Relaxed point defects in Fe21Al2B6 (Fm-3m)

Each is one defect in a periodic cell, named by the atoms that it adds and removes. Nearby atoms may have rearranged, and its site needn't be the most stable one. Unless it was free, the lattice is the bulk crystal's, which may come from another functional.

One interstitial H atom (Al4B12Fe42H, net moment 99.7 μB), relaxed in r2SCAN with the lattice free:
59
Lattice="5.3506 -5.3506 0.0071 -5.3432 -5.3432 0 -0.0071 0.0071 -10.6863" pbc="T T T"
Fe -1.858 -8.827 -10.628
Fe -5.283 -5.401 -10.628
Fe -1.229 -6.564 -9.458
Fe -1.229 -4.113 -9.46
Fe 1.223 -4.113 -9.458
Fe 1.231 -6.573 -9.447
Fe 0.006 -8.839 -8.836
Fe -3.49 -5.337 -8.832
Fe 3.498 -5.348 -8.836
Fe -0.005 -1.852 -8.832
B 0 -5.342 -8.283
Al -2.669 -8.015 -8.021
Al -2.671 -2.671 -8.023
B -5.343 -5.341 -7.77
Fe 0.004 -7.183 -7.182
Fe -1.836 -5.346 -7.18
Fe 1.841 -5.345 -7.182
Fe 0.004 -3.505 -7.18
Fe -1.224 -9.461 -6.578
Fe -4.114 -6.571 -6.579
Fe -4.117 -4.113 -6.58
Fe -1.228 -1.225 -6.58
Fe 1.847 -7.188 -5.353
B 0.004 -8.288 -5.347
Fe -1.843 -7.187 -5.348
B -2.943 -5.34 -5.349
Fe 0 -5.342 -5.343
B 2.946 -5.345 -5.347
Fe -1.845 -3.497 -5.345
Fe 1.846 -3.498 -5.348
B -0.001 -2.399 -5.349
Fe -1.228 -9.457 -4.119
Fe 1.237 -9.455 -4.118
Fe -4.116 -6.569 -4.128
Fe 4.114 -6.579 -4.118
Fe 0 -7.18 -3.514
Fe -1.841 -5.344 -3.51
Fe 1.839 -5.342 -3.514
Fe 0.002 -3.501 -3.51
B -5.34 -5.345 -2.973
Al -2.685 -7.999 -2.685
Al -2.668 -2.673 -2.667
B 0.001 -5.343 -2.408
Fe 0.064 -8.823 -1.868
Fe 3.482 -5.406 -1.868
Fe -3.494 -5.343 -1.854
Fe 0.001 -1.848 -1.854
Fe -1.229 -6.571 -1.231
Fe 1.229 -6.571 -1.234
Fe -1.225 -4.116 -1.226
Fe 1.229 -4.112 -1.231
H -0.915 -9.77 -0.931
B 0.013 -7.727 0.005
Fe -3.491 -7.194 0.002
B 2.385 -5.354 0.005
B -2.416 -5.346 0.001
Fe -3.498 -3.499 0
B 0.005 -2.925 0.001
Fe -1.843 -1.844 0

One interstitial He atom (Al8B24Fe84He, net moment 200.1 μB), relaxed in r2SCAN with the lattice free:
117
Lattice="0.0129 10.6899 0.0128 -10.6905 -0.0129 0.0128 -0.0128 0.0128 10.6897" pbc="T T T"
He -5.106 10.462 0.233
Fe -9.459 4.112 1.233
Fe -1.219 4.13 1.219
Fe -9.464 6.562 1.232
Fe -1.225 6.581 1.232
Fe -4.097 9.453 1.243
Fe -6.598 1.251 1.28
Fe -4.059 1.288 1.281
Fe -6.622 9.402 1.293
Fe -8.863 0.002 1.834
Fe -1.842 0.008 1.842
Fe -5.349 3.516 1.834
Fe -3.5 5.359 1.839
Fe -0.003 8.856 1.839
Fe -10.689 1.841 1.851
Fe -7.188 5.341 1.851
Fe -5.342 7.184 1.855
B 0.004 5.352 2.405
B -5.369 0.022 2.482
Al -8.039 2.691 2.705
Al -2.628 2.729 2.711
Al -8.064 7.971 2.724
Al -2.662 8.018 2.678
B -0.005 0.008 2.934
B -5.342 5.348 2.947
Fe -7.215 -0.005 3.514
Fe -3.497 0.008 3.498
Fe -5.342 1.867 3.515
Fe -10.688 3.497 3.509
Fe -8.844 5.341 3.508
Fe -1.839 5.348 3.5
Fe -10.683 7.182 3.513
Fe -5.343 8.84 3.511
Fe -9.468 1.225 4.122
Fe -1.226 1.23 4.114
Fe -6.573 4.12 4.122
Fe -4.121 4.13 4.12
Fe -6.564 6.569 4.127
Fe -4.108 6.581 4.114
Fe -9.465 9.463 4.133
Fe -1.225 9.464 4.114
Fe -5.356 0.009 5.311
B -2.405 0.008 5.334
Fe -3.501 1.854 5.341
Fe -8.85 3.503 5.348
Fe -1.844 3.51 5.341
B -2.935 5.352 5.343
Fe 0 5.356 5.339
Fe -1.839 7.195 5.347
B -5.342 7.748 5.347
B 0.004 8.291 5.343
Fe -3.5 8.856 5.337
B -8.298 0 5.354
Fe -7.19 1.843 5.354
B -10.692 2.405 5.351
B -5.347 2.95 5.354
B -7.752 5.344 5.351
Fe -8.844 7.187 5.354
Fe -7.188 8.844 5.354
Fe -9.464 1.232 6.578
Fe -1.229 1.238 6.562
Fe -6.579 4.116 6.578
Fe -4.119 4.124 6.571
Fe -6.573 6.573 6.575
Fe -4.121 6.575 6.565
Fe -9.459 9.462 6.584
Fe -1.219 9.476 6.565
Fe -7.188 0.001 7.189
Fe -3.518 0.015 7.167
Fe -5.348 1.841 7.189
Fe -0.005 3.516 7.179
Fe -8.85 5.347 7.192
Fe -1.844 5.354 7.185
Fe -10.689 7.186 7.198
Fe -5.349 8.861 7.18
B -10.689 0 7.745
B -5.348 5.342 7.745
Al -8.024 2.676 8.019
Al -2.647 2.704 7.991
Al -8.038 7.99 8.004
Al -2.628 7.984 7.966
B -5.35 0.003 8.326
B -10.692 5.344 8.29
Fe -1.838 0.008 8.815
Fe -3.501 5.354 8.841
Fe -5.342 7.18 8.828
Fe -8.854 0.001 8.854
Fe -10.688 1.843 8.852
Fe -5.349 3.506 8.854
Fe -7.191 5.341 8.852
Fe -10.689 8.844 8.854
Fe -4.072 1.264 9.431
Fe -6.598 9.415 9.444
Fe -4.059 9.415 9.407
Fe -6.589 1.242 9.453
Fe -9.464 4.117 9.463
Fe -1.23 4.133 9.457
Fe -9.468 6.573 9.469
Fe -1.226 6.581 9.465
B -7.716 0.003 10.692
B -2.871 0.035 10.66
Fe -0.041 0.022 10.673
Fe -8.854 1.841 10.694
Fe -1.838 1.88 10.687
B -5.35 2.369 10.692
B -10.689 2.95 10.695
Fe -7.188 3.506 10.694
Fe -3.518 3.528 10.68
B -8.298 5.341 10.695
Fe -5.356 5.384 10.686
B -2.405 5.361 10.687
Fe -7.215 7.18 10.7
Fe -3.497 7.197 10.687
B -0.005 7.761 10.687
B -5.369 8.214 10.673
Fe -8.863 8.861 10.693
Fe -1.841 8.853 10.687

One interstitial N atom (Al8B24Fe84N, net moment 199.6 μB), relaxed in r2SCAN with the lattice free:
117
Lattice="0 10.7346 0 -10.6732 0 0.0136 -0.0136 0 10.6732" pbc="T T T"
B -5.368 2.404 0.028
Fe -7.208 3.513 0.015
Fe -3.492 7.257 0.018
B -10.662 7.773 0.019
Fe -8.825 8.876 0.018
Fe -1.823 8.889 0.013
B -2.943 10.725 0.004
Fe -3.538 3.516 0.073
Fe -6.578 1.221 1.238
Fe -9.454 4.12 1.226
Fe -1.232 4.154 1.161
Fe -9.449 6.584 1.232
Fe -1.24 6.612 1.23
Fe -6.572 9.496 1.233
Fe -4.121 9.51 1.224
Fe -4.111 1.234 1.26
Fe -1.842 -0.001 1.831
Fe -0.012 1.85 1.808
Fe -7.173 5.355 1.834
Fe -5.34 7.206 1.831
Fe -8.839 10.725 1.841
Fe -5.355 3.513 1.869
Fe -3.508 5.374 1.852
Fe -10.663 8.876 1.855
B -5.347 0 2.413
B -0.007 5.364 2.379
Al -8.01 2.682 2.67
Al -2.673 2.738 2.664
Al -8.01 8.038 2.67
Al -2.673 8.072 2.664
B -10.672 0 2.928
B -5.34 5.364 2.949
Fe -3.505 -0.001 3.496
Fe -5.335 1.85 3.519
Fe -10.665 3.513 3.472
Fe -8.847 5.355 3.507
Fe -1.838 5.374 3.475
Fe -0.007 7.206 3.496
Fe -5.357 8.876 3.485
Fe -7.18 10.725 3.5
Fe -9.442 1.221 4.103
Fe -1.236 1.234 4.068
Fe -6.566 4.12 4.115
Fe -6.571 6.584 4.109
Fe -4.106 6.612 4.097
Fe -9.447 9.496 4.108
Fe -1.225 9.51 4.103
Fe -4.115 4.154 4.167
B -8.267 0 5.333
Fe -5.35 0.003 5.33
Fe -3.478 1.843 5.334
Fe -7.161 1.85 5.345
B -10.652 2.404 5.313
Fe -8.811 3.513 5.325
Fe -1.808 3.516 5.255
B -7.732 5.364 5.34
B -2.906 5.388 5.326
Fe -8.85 7.206 5.34
Fe -1.855 7.257 5.31
B -5.358 7.773 5.322
B -10.677 8.327 5.338
Fe -7.195 8.876 5.323
Fe -3.523 8.889 5.314
B -2.404 10.725 5.323
B -5.315 2.961 5.365
Fe -0.039 5.363 5.359
Fe -1.177 1.205 6.497
Fe -4.139 6.602 6.541
Fe -9.421 1.234 6.569
Fe -6.514 4.154 6.565
Fe -6.583 6.612 6.574
Fe -9.456 9.51 6.559
Fe -1.241 9.492 6.562
Fe -4.025 4.088 6.655
Fe -10.608 3.516 7.142
Fe -1.819 5.52 7.139
Fe -7.184 -0.001 7.175
Fe -5.346 1.843 7.202
Fe -8.828 5.374 7.172
Fe -10.663 7.257 7.188
Fe -5.366 8.889 7.157
Fe -3.517 10.688 7.163
B -10.676 10.725 7.737
B -5.354 5.388 7.774
Al -2.68 2.264 8
Al -8.017 2.738 8.007
N -2.68 4.107 8
Al -8.017 8.072 8.007
Al -2.68 8.058 8
B -10.68 5.388 8.24
B -5.357 10.725 8.277
Fe -8.849 -0.001 8.839
Fe -0.014 1.843 8.798
Fe -7.205 5.374 8.842
Fe -5.371 7.257 8.826
Fe -1.843 10.688 8.837
Fe -5.426 3.516 8.872
Fe -3.541 5.52 8.861
Fe -10.667 8.889 8.857
Fe -1.335 4.088 9.345
Fe -6.613 1.234 9.445
Fe -9.52 4.154 9.449
Fe -9.45 6.612 9.44
Fe -4.119 9.492 9.439
Fe -4.183 1.205 9.504
Fe -1.221 6.602 9.459
Fe -6.577 9.51 9.455
B -0.045 2.961 10.635
Fe -5.321 5.363 10.641
Fe -10.683 0.003 10.684
B -7.766 0 10.681
Fe -1.882 1.843 10.666
Fe -8.872 1.85 10.669
B -8.302 5.364 10.674
B -2.454 5.388 10.674
Fe -7.184 7.206 10.674
B -5.356 8.327 10.676

One interstitial O atom (Al8B24Fe84O, net moment 201.2 μB), relaxed in r2SCAN with the lattice free:
117
Lattice="0 10.6983 0.009 -10.7085 0 0 0 0.009 10.6983" pbc="T T T"
Fe -0.002 0.025 0.014
B -2.409 5.341 0.005
Fe -6.579 1.232 1.221
Fe -4.124 1.175 1.164
Fe -9.459 4.141 1.204
Fe -1.217 6.545 1.228
Fe -9.461 6.589 1.225
Fe -4.118 9.443 1.223
Fe -6.576 9.47 1.224
Fe -1.273 4.091 1.255
Fe -10.516 1.8 1.789
Fe -5.389 3.515 1.831
Fe -7.18 5.372 1.819
Fe -5.351 7.197 1.842
Fe -10.691 8.84 1.837
Fe -1.832 10.603 1.803
Fe -3.506 5.356 1.864
Fe -8.817 10.677 1.853
B -10.682 5.372 2.42
B -5.353 10.695 2.396
Al -8.009 2.678 2.667
Al -3.084 2.678 2.667
O -1.316 2.678 2.667
Al -8.018 8.028 2.672
Al -2.643 8.028 2.672
B -5.353 5.36 2.948
B -10.682 10.684 2.924
Fe -5.389 1.842 3.504
Fe -10.516 3.557 3.546
Fe -8.817 5.378 3.491
Fe -1.832 5.452 3.541
Fe -10.691 7.215 3.507
Fe -5.351 8.858 3.502
Fe -7.18 10.683 3.525
Fe -3.506 10.699 3.48
Fe -9.459 1.215 4.131
Fe -1.273 1.266 4.08
Fe -6.579 4.124 4.113
Fe -6.576 6.585 4.12
Fe -4.118 6.612 4.121
Fe -9.461 9.466 4.119
Fe -1.217 9.51 4.116
Fe -4.124 4.182 4.171
B -2.409 0.016 5.33
Fe -3.506 1.875 5.345
B -5.353 2.959 5.349
Fe -0.002 5.332 5.321
B -7.753 5.357 5.346
Fe -8.868 7.19 5.345
B -10.705 8.309 5.347
Fe -3.512 8.878 5.345
Fe -7.18 1.83 5.361
B -10.682 2.431 5.361
Fe -8.817 3.502 5.367
Fe -1.832 3.552 5.441
B -2.939 5.385 5.374
Fe -1.846 7.232 5.364
B -5.352 7.771 5.352
Fe -7.199 8.85 5.364
B -8.29 10.691 5.362
Fe -5.341 10.699 5.354
Fe -1.217 1.239 6.534
Fe -9.461 1.236 6.578
Fe -6.576 4.131 6.574
Fe -4.118 4.132 6.601
Fe -6.585 6.586 6.575
Fe -4.128 6.596 6.585
Fe -9.483 9.472 6.581
Fe -1.235 9.48 6.573
Fe -3.512 0.01 7.166
Fe -5.351 1.853 7.186
Fe -10.691 3.518 7.204
Fe -8.868 5.356 7.179
Fe -1.846 5.375 7.221
Fe -0.004 7.195 7.184
Fe -5.364 8.861 7.193
Fe -7.199 10.689 7.204
B -10.705 0.008 7.735
B -5.352 5.363 7.76
Al -8.018 2.683 8.017
Al -2.643 2.683 8.017
Al -8.029 8.032 8.021
Al -2.674 8.032 8.021
B -10.705 5.358 8.298
B -5.352 10.701 8.282
Fe -10.691 1.848 8.829
Fe -5.351 3.513 8.847
Fe -7.199 5.375 8.839
Fe -5.364 7.204 8.85
Fe -1.846 10.689 8.821
Fe -8.868 0.01 8.854
Fe -3.512 5.356 8.867
Fe -0.004 8.869 8.858
Fe -4.118 1.234 9.432
Fe -6.576 1.235 9.459
Fe -9.461 4.13 9.455
Fe -1.217 4.127 9.499
Fe -9.483 6.592 9.462
Fe -1.235 6.584 9.469
Fe -6.585 9.478 9.467
Fe -4.128 9.468 9.457
Fe -1.832 1.814 10.592
B -7.753 0.009 10.687
Fe -8.817 1.864 10.666
B -5.353 2.407 10.684
B -10.682 2.935 10.673
Fe -7.18 3.536 10.672
Fe -3.506 3.49 10.688
B -8.29 5.373 10.68
Fe -5.341 5.365 10.688
Fe -7.199 7.215 10.678
Fe -3.512 7.186 10.698
B -10.705 7.755 10.695
B -5.352 8.293 10.69
Fe -1.846 8.832 10.678
Fe -8.868 8.874 10.697
B -2.939 10.679 10.668

One interstitial C atom (Al8B24CFe84, net moment 199.2 μB), relaxed in r2SCAN with the lattice free:
117
Lattice="-0.0262 10.6858 -0.0262 -10.6858 0.0262 -0.0262 0.0262 -0.0262 10.6858" pbc="T T T"
Fe -10.696 10.702 -0.051
B -2.944 0.035 0.009
B -0.029 2.95 0.009
Fe -6.524 1.247 1.18
Fe -9.524 4.138 1.185
Fe -1.241 6.53 1.18
Fe -9.479 6.594 1.183
Fe -6.588 9.485 1.183
Fe -4.132 9.53 1.185
Fe -4.03 1.381 1.286
Fe -1.375 4.036 1.286
Fe -10.646 1.84 1.81
Fe -5.425 3.552 1.77
Fe -7.23 5.379 1.791
Fe -3.546 5.431 1.77
Fe -5.373 7.236 1.791
Fe -10.69 8.842 1.781
Fe -8.836 10.696 1.781
Fe -1.834 10.653 1.81
C -3.464 3.47 1.852
B -5.307 0.035 2.372
B -0.029 5.313 2.372
Al -7.984 2.738 2.584
Al -2.732 7.99 2.584
Al -8.048 8.055 2.623
B -5.376 5.383 2.855
B -10.664 10.67 2.863
Al -2.338 2.345 2.978
Fe -10.688 7.19 3.444
Fe -7.158 0.008 3.47
Fe -5.377 1.837 3.486
Fe -10.646 3.512 3.483
Fe -8.857 5.36 3.461
Fe -1.831 5.383 3.486
Fe -5.354 8.863 3.461
Fe -3.506 10.653 3.483
Fe -4.03 4.036 3.941
Fe -6.595 6.601 4.048
Fe -9.365 1.269 4.054
Fe -6.524 4.142 4.075
Fe -4.136 6.53 4.075
Fe -1.262 9.371 4.054
Fe -9.483 9.489 4.081
Fe -1.032 1.038 4.284
B -8.253 0.007 5.316
Fe -7.158 1.853 5.314
B -10.637 2.433 5.338
B -5.307 2.95 5.288
Fe -8.81 3.516 5.312
Fe -10.67 5.347 5.306
B -2.944 5.313 5.288
B -7.736 5.358 5.293
Fe -8.849 7.194 5.294
Fe -1.846 7.164 5.314
B -5.352 7.742 5.293
B -10.686 8.286 5.29
Fe -3.509 8.816 5.312
Fe -7.188 8.855 5.294
B -2.427 10.643 5.339
Fe -5.341 10.676 5.306
Fe -3.48 1.814 5.356
Fe -1.807 3.486 5.356
Fe -9.456 1.216 6.519
Fe -6.562 4.114 6.523
Fe -4.105 4.112 6.478
Fe -6.565 6.572 6.516
Fe -4.107 6.568 6.523
Fe -9.443 9.449 6.533
Fe -1.209 9.462 6.52
Fe -1.236 1.242 6.637
Fe -5.328 1.835 7.145
Fe -1.829 5.334 7.145
Fe -8.833 5.352 7.143
Fe -10.682 7.194 7.127
Fe -5.346 8.839 7.143
Fe -7.162 0.002 7.153
Fe -10.663 3.516 7.166
Fe -3.509 10.67 7.166
B -10.66 0.007 7.723
B -5.337 5.344 7.685
Al -8.022 2.673 7.954
Al -2.706 2.712 8.018
Al -8.001 8.007 7.975
Al -2.667 8.028 7.954
B -5.326 0.003 8.266
B 0.003 5.332 8.266
Fe -8.822 0.002 8.814
Fe -1.82 -0.018 8.844
Fe -10.662 1.853 8.818
Fe -5.347 3.506 8.772
Fe -7.173 5.347 8.803
Fe -3.499 5.353 8.772
Fe -5.341 7.179 8.803
Fe -10.682 8.855 8.788
Fe -6.569 1.248 9.407
Fe -9.453 4.114 9.414
Fe -9.46 6.572 9.41
Fe -1.242 6.575 9.407
Fe -6.565 9.466 9.41
Fe -4.107 9.459 9.414
Fe -4.11 1.221 9.478
Fe -1.215 4.116 9.478
Fe -8.83 1.835 10.648
Fe -1.804 1.811 10.625
B -5.35 2.442 10.626
Fe -7.204 3.506 10.629
Fe -3.52 3.526 10.577
B -8.291 5.344 10.638
B -2.435 5.356 10.626
Fe -7.173 7.179 10.635
Fe -3.499 7.21 10.629
B -5.337 8.297 10.638
Fe -8.833 8.839 10.63
Fe -1.829 8.837 10.648
B -7.71 0.003 10.65
Fe -5.321 5.327 10.655
B 0.003 7.716 10.65

One interstitial F atom (Al8B24FFe84, net moment 201.3 μB), relaxed in r2SCAN with the lattice free:
117
Lattice="0 10.7162 0 -10.7066 0 0.0063 -0.0063 0 10.7066" pbc="T T T"
B -5.384 2.417 0.024
Fe -7.229 3.504 0.015
B -2.417 5.375 0.012
Fe -3.503 7.253 0.037
B -10.698 7.771 0.008
Fe -8.855 8.865 0.016
Fe -1.825 8.884 0.015
Fe -3.546 3.525 0.094
Fe -6.595 1.221 1.235
Fe -4.133 1.231 1.249
Fe -9.481 4.121 1.225
Fe -1.236 4.123 1.217
Fe -9.473 6.581 1.233
Fe -1.226 6.595 1.227
Fe -6.588 9.482 1.229
Fe -4.128 9.49 1.234
Fe -10.704 1.836 1.836
Fe -7.197 5.346 1.837
Fe -5.358 7.197 1.834
Fe -8.862 10.704 1.844
Fe -1.849 10.712 1.838
Fe -5.374 3.504 1.869
Fe -3.514 5.372 1.855
Fe -10.69 8.865 1.851
B -0.002 5.356 2.396
B -5.362 10.712 2.413
Al -8.033 2.676 2.673
Al -2.68 2.682 2.67
Al -8.033 8.034 2.673
Al -2.68 8.033 2.67
B -5.358 5.356 2.945
B -10.704 10.712 2.933
Fe -5.362 1.836 3.51
Fe -10.692 3.504 3.477
Fe -8.869 5.346 3.509
Fe -1.846 5.372 3.486
Fe -0.001 7.197 3.506
Fe -5.376 8.865 3.495
Fe -7.204 10.704 3.502
Fe -3.51 10.712 3.502
Fe -9.471 1.221 4.112
Fe -1.227 1.231 4.091
Fe -6.585 4.121 4.122
Fe -4.124 4.123 4.124
Fe -6.593 6.581 4.114
Fe -4.134 6.595 4.113
Fe -9.478 9.482 4.118
Fe -1.231 9.49 4.106
Fe -1.813 3.525 5.246
Fe -5.363 0.013 5.343
Fe -7.196 1.836 5.344
Fe -3.491 1.844 5.345
B -10.682 2.417 5.322
B -5.365 2.924 5.342
Fe -8.837 3.504 5.332
B -7.762 5.356 5.349
B -2.942 5.375 5.328
Fe -8.872 7.197 5.348
Fe -1.856 7.253 5.303
B -5.368 7.771 5.339
B -10.704 8.316 5.344
Fe -7.211 8.865 5.33
Fe -3.534 8.884 5.325
B -8.293 10.712 5.344
B -2.403 10.713 5.34
Fe -0.011 5.354 5.351
Fe -1.172 1.229 6.513
Fe -4.163 4.105 6.543
Fe -9.457 1.231 6.573
Fe -6.583 4.123 6.583
Fe -6.593 6.595 6.572
Fe -4.138 6.603 6.568
Fe -9.472 9.49 6.578
Fe -1.23 9.487 6.57
Fe -1.777 5.62 7.117
Fe -5.361 1.844 7.215
Fe -10.612 3.525 7.16
Fe -8.852 5.372 7.192
Fe -10.669 7.253 7.203
Fe -5.381 8.884 7.172
Fe -7.204 10.712 7.196
Fe -3.522 10.65 7.184
B -5.378 5.375 7.764
B -10.706 10.713 7.75
Al -2.683 2.168 8.023
Al -8.036 2.682 8.027
F -2.683 3.925 8.023
Al -8.036 8.033 8.027
Al -2.683 8.069 8.023
B -10.694 5.375 8.289
B -5.367 10.713 8.303
Fe -0.004 1.844 8.831
Fe -5.46 3.525 8.893
Fe -7.221 5.372 8.861
Fe -3.589 5.62 8.93
Fe -5.403 7.253 8.85
Fe -10.691 8.884 8.881
Fe -8.868 10.712 8.857
Fe -1.843 10.65 8.863
Fe -6.615 1.231 9.48
Fe -4.194 1.229 9.534
Fe -9.49 4.123 9.471
Fe -1.202 4.105 9.504
Fe -9.479 6.595 9.481
Fe -1.228 6.603 9.478
Fe -6.6 9.49 9.475
Fe -4.136 9.487 9.477
Fe -10.709 0.013 10.71
Fe -8.876 1.836 10.709
Fe -1.875 1.844 10.702
B -10.708 2.924 10.711
B -8.311 5.356 10.704
Fe -5.355 5.354 10.696
Fe -7.201 7.197 10.705
B -5.368 8.316 10.709
B -7.779 10.712 10.709
B -2.962 10.713 10.707
